Relaxed surfaces of Cu2Al2Te3Se (C2)

Miller indices refer to the conventional cell with roughly a = 13.2 Å, b = 6.0 Å, c = 6.0 Å, beta = 116.5°. A slab's termination, or an adsorbate's site, needn't be the most stable one. Unless it was free, the lattice is the bulk crystal's, which may come from another functional.

A (101) slab (8 Al, 8 Cu, 4 Se and 12 Te atoms), relaxed in r2SCAN+rVV10 with the first 16 atoms held:
32
Lattice="5.9015 0 0 0 16.5707 0 0 0 20.7228" pbc="T T F"
Cu 2.955 12.476 9.218
Te 1.396 2.085 9.279
Al 2.802 4.287 9.33
Se 1.397 6.269 9.317
Al 2.802 8.251 9.304
Te 1.433 14.555 9.317
Cu 2.955 0.062 9.416
Te 1.396 10.454 9.355
Cu 0.004 6.281 11.307
Se 4.348 0.074 11.406
Al 5.752 2.056 11.393
Te 4.347 4.259 11.444
Te 4.384 8.359 11.406
Te 4.347 12.46 11.367
Al 5.752 14.662 11.419
Cu 0.004 10.437 11.504
Te 4.037 0.126 6.997
Te 4.1 4.33 7.102
Te 4.219 8.438 7.127
Se 4.218 12.628 7.082
Cu 5.248 2.194 7.805
Al 5.191 14.682 7.839
Cu 5.379 6.299 7.954
Al 5.041 10.675 8.076
Al 2.09 12.239 12.647
Cu 2.429 0.044 12.769
Cu 2.297 4.149 12.918
Al 2.24 8.232 12.883
Te 1.149 2.013 13.62
Se 1.268 10.286 13.641
Te 1.268 14.476 13.596
Te 1.086 6.217 13.725

A (101) slab with C added as an adsorbate (8 Al, 1 C, 8 Cu, 4 Se and 12 Te atoms), relaxed in r2SCAN+rVV10 with the first 16 atoms held:
33
Lattice="5.9015 0 0 0 16.5707 0 0 0 20.7228" pbc="T T F"
Te 4.037 0.126 5.747
Se 4.218 12.628 5.832
Te 4.1 4.33 5.852
Te 4.219 8.438 5.877
Cu 5.248 2.194 6.555
Al 5.191 14.682 6.589
Cu 5.379 6.299 6.704
Al 5.041 10.675 6.826
Te 1.396 2.085 8.029
Cu 2.955 12.476 7.968
Al 2.802 4.287 8.08
Se 1.397 6.269 8.067
Al 2.802 8.251 8.054
Te 1.396 10.454 8.105
Te 1.433 14.555 8.067
Cu 2.955 0.062 8.166
Te 4.426 12.539 10.124
Se 4.327 0.03 10.17
Al 5.771 2.039 10.226
Cu 0.18 6.206 10.196
Te 4.335 8.375 10.172
Te 4.314 4.274 10.259
Cu 0.052 10.422 10.33
Al 0.015 14.767 10.329
C 1.489 14.467 11.537
Cu 2.259 16.286 11.512
Al 2.168 8.584 11.607
Cu 2.212 4.297 11.704
Al 2.376 12.747 11.723
Te 1.356 1.988 12.328
Se 1.318 10.663 12.378
Te 1.167 6.466 12.552
Te 2.106 14.566 13.603

A (101) slab with C added as an adsorbate (8 Al, 1 C, 8 Cu, 4 Se and 12 Te atoms), relaxed in r2SCAN+rVV10 with the first 16 atoms held:
33
Lattice="5.9015 0 0 0 16.5707 0 0 0 20.7228" pbc="T T F"
Te 4.037 0.126 5.747
Se 4.218 12.628 5.832
Te 4.1 4.33 5.852
Te 4.219 8.438 5.877
Cu 5.248 2.194 6.555
Al 5.191 14.682 6.589
Cu 5.379 6.299 6.704
Al 5.041 10.675 6.826
Te 1.396 2.085 8.029
Cu 2.955 12.476 7.968
Al 2.802 4.287 8.08
Se 1.397 6.269 8.067
Al 2.802 8.251 8.054
Te 1.396 10.454 8.105
Te 1.433 14.555 8.067
Cu 2.955 0.062 8.166
Se 4.348 0.123 10.136
Te 4.366 12.473 10.129
Al 5.794 2.134 10.228
Te 4.529 8.357 10.161
Al 5.759 14.776 10.233
Te 4.21 4.299 10.287
Cu 0.171 6.089 10.361
Cu 0.181 10.552 10.405
Al 2.056 12.219 11.358
Cu 2.443 0.192 11.554
Cu 1.953 4.641 11.606
C 1.569 6.5 11.58
Al 2.523 8.182 11.821
Te 1.333 14.536 12.347
Te 1.25 2.256 12.393
Se 1.403 10.233 12.467
Te 2.11 6.463 13.698

A (101) slab with C added as an adsorbate (8 Al, 1 C, 8 Cu, 4 Se and 12 Te atoms), relaxed in r2SCAN+rVV10 with the first 16 atoms held:
33
Lattice="5.9015 0 0 0 16.5707 0 0 0 20.7228" pbc="T T F"
Te 4.037 0.126 5.747
Se 4.218 12.628 5.832
Te 4.1 4.33 5.852
Te 4.219 8.438 5.877
Cu 5.248 2.194 6.555
Al 5.191 14.682 6.589
Cu 5.379 6.299 6.704
Al 5.041 10.675 6.826
Te 1.396 2.085 8.029
Cu 2.955 12.476 7.968
Al 2.802 4.287 8.08
Se 1.397 6.269 8.067
Al 2.802 8.251 8.054
Te 1.396 10.454 8.105
Te 1.433 14.555 8.067
Cu 2.955 0.062 8.166
Se 4.392 0.092 10.127
Te 4.391 8.348 10.115
Te 4.416 12.509 10.056
Al 5.835 2.117 10.247
Cu 0.223 6.276 10.232
Te 4.338 4.324 10.253
Al 5.832 14.757 10.265
Cu 0.135 10.434 10.417
Cu 2.501 0.022 11.549
Al 2.291 12.178 11.541
Cu 2.265 4.342 11.723
Al 2.276 8.559 11.658
C 1.628 10.388 11.851
Te 1.322 2.082 12.392
Te 1.369 14.448 12.419
Te 1.221 6.471 12.594
Se 0.006 10.439 12.841

A (101) slab (8 Al, 8 Cu, 4 Se and 12 Te atoms), relaxed in r2SCAN+rVV10 with the first 16 atoms held:
32
Lattice="5.9015 0 0 0 16.5707 0 0 0 20.7228" pbc="T T F"
Te 4.037 0.126 5.747
Se 4.218 12.628 5.832
Te 4.1 4.33 5.852
Te 4.219 8.438 5.877
Cu 5.248 2.194 6.555
Al 5.191 14.682 6.589
Cu 5.379 6.299 6.704
Al 5.041 10.675 6.826
Te 1.396 2.085 8.029
Cu 2.955 12.476 7.968
Al 2.802 4.287 8.08
Se 1.397 6.269 8.067
Al 2.802 8.251 8.054
Te 1.396 10.454 8.105
Te 1.433 14.555 8.067
Cu 2.955 0.062 8.166
Se 4.364 0.115 10.118
Te 4.354 12.487 10.118
Te 4.37 4.333 10.229
Te 4.368 8.376 10.161
Al 5.775 14.783 10.234
Al 5.851 2.122 10.256
Cu 0.336 6.332 10.265
Cu 0.101 10.52 10.367
Al 2.052 12.182 11.329
Cu 2.478 0.008 11.532
Al 2.172 8.157 11.563
Cu 2.34 4.159 11.725
Se 1.323 10.237 12.441
Te 1.315 14.44 12.359
Te 1.248 1.99 12.451
Te 1.155 6.186 12.683

A (101) slab (8 Al, 8 Cu, 4 Se and 12 Te atoms), relaxed in HSE06+D4 with the first 16 atoms held:
32
Lattice="5.9015 0 0 0 16.5707 0 0 0 20.7228" pbc="T T F"
Te 4.037 0.126 5.747
Se 4.218 12.628 5.832
Te 4.1 4.33 5.852
Te 4.219 8.438 5.877
Cu 5.248 2.194 6.555
Al 5.191 14.682 6.589
Cu 5.379 6.299 6.704
Al 5.041 10.675 6.826
Te 1.396 2.085 8.029
Cu 2.955 12.476 7.968
Al 2.802 4.287 8.08
Se 1.397 6.269 8.067
Al 2.802 8.251 8.054
Te 1.396 10.454 8.105
Te 1.433 14.555 8.067
Cu 2.955 0.062 8.166
Se 4.405 0.127 10.097
Te 4.355 8.371 10.139
Te 4.424 12.524 10.082
Al 5.856 2.14 10.229
Te 4.33 4.297 10.213
Cu 0.236 6.216 10.204
Al 5.81 14.81 10.207
Cu 0.065 10.462 10.341
Al 2.236 12.334 11.41
Cu 2.532 0.14 11.537
Al 2.249 8.312 11.623
Cu 2.302 4.252 11.737
Te 1.332 14.53 12.346
Te 1.19 2.069 12.441
Se 1.372 10.401 12.402
Te 1.133 6.355 12.619

A (101) slab with C added as an adsorbate (8 Al, 1 C, 8 Cu, 4 Se and 12 Te atoms), relaxed in HSE06+D4 with the first 16 atoms held:
33
Lattice="5.9015 0 0 0 16.5707 0 0 0 20.7228" pbc="T T F"
Te 4.037 0.126 5.747
Se 4.218 12.628 5.832
Te 4.1 4.33 5.852
Te 4.219 8.438 5.877
Cu 5.248 2.194 6.555
Al 5.191 14.682 6.589
Cu 5.379 6.299 6.704
Al 5.041 10.675 6.826
Te 1.396 2.085 8.029
Cu 2.955 12.476 7.968
Al 2.802 4.287 8.08
Se 1.397 6.269 8.067
Al 2.802 8.251 8.054
Te 1.396 10.454 8.105
Te 1.433 14.555 8.067
Cu 2.955 0.062 8.166
Te 4.445 12.569 10.12
Se 4.334 0.055 10.165
Al 5.787 2.084 10.192
Te 4.309 4.266 10.239
Cu 0.181 6.2 10.179
Te 4.333 8.38 10.15
Al 5.868 14.805 10.229
Cu 0.027 10.437 10.317
C 1.398 14.394 11.493
Cu 2.247 16.31 11.465
Al 2.224 8.521 11.631
Al 2.344 12.693 11.597
Cu 2.222 4.273 11.716
Te 1.265 1.951 12.347
Se 1.368 10.639 12.35
Te 1.143 6.472 12.561
Te 1.959 14.63 13.467
